Na3CaTa4N8 (R-3m)

This crystal was modelled from CaTaN2 (R-3m; itself a constructed crystal) by replacing 75% of the Ca by Na in an ordered pattern.

Method
We optimised the atoms and lattice with plane-wave r2SCAN in VASP, keeping the symmetry. For comparison we relaxed it with PBEsol (VASP) and the machine-learned potential PET-MAD-S 1.6.

Computing times, on virtual CPUs of a shared AMD EPYC server
Method | k-points | One run
r2SCAN (VASP) | 6×6×6 | 3.1 min on 4 CPUs
PBEsol (VASP) | 6×6×6 | 2.3 min on 2 CPUs
PET-MAD-S 1.6 | n/a | under 1 s on 1 CPU
One run is the wall time to compute the 16-atom cell from scratch, at fixed geometry with those k-points, plus any analysis of its bands, orbitals and charges, which differs between methods.

The density of states is a broadened average over interpolated bands, and can be 20% or more from the value at the Fermi level itself.

Structure
The crystal is trigonal (R-3m). Its primitive cell in extended XYZ format, in Å:
16
Lattice="3.1252 5.413 0 6.2504 0 0 3.1252 1.8043 -5.6122" pbc="T T T"
N 6.246 1.807 -1.669
N 3.129 1.807 -1.669
N 7.813 4.511 -1.72
N 4.688 4.506 -1.669
N 4.688 2.706 -3.892
N 7.813 2.711 -3.944
N 6.255 5.411 -3.944
N 9.371 5.411 -3.944
Na 0 0 0
Na 3.125 0 0
Na 1.563 2.706 0
Ca 4.688 2.706 0
Ta 4.688 0.902 -2.806
Ta 1.563 0.902 -2.806
Ta 6.25 3.609 -2.806
Ta 3.125 3.609 -2.806

Properties
Property | Method and value
Formation energy (eV/atom) | r2SCAN gives −1.234, PBEsol gives −1.126, PET-MAD-S 1.6 gives −1.231
Volume per atom (Å³) | r2SCAN gives 11.87, PBEsol gives 11.73, PET-MAD-S 1.6 gives 11.84
Bulk modulus (GPa) | PET-MAD-S 1.6 gives 165
Density of states within 0.4 eV of E_F (states/eV per atom) | r2SCAN gives 0.19, PBEsol gives 0.19

It has no band gap in r2SCAN, and the states at the Fermi level are mainly Ta d and N p.

Stability
At 0 K, PET-MAD-S 1.6 finds no imaginary vibration at the zone centre. Its r2SCAN energy of mixing from CaTaN2 and NaTaN2 in the R-3m structure is −7 meV/atom.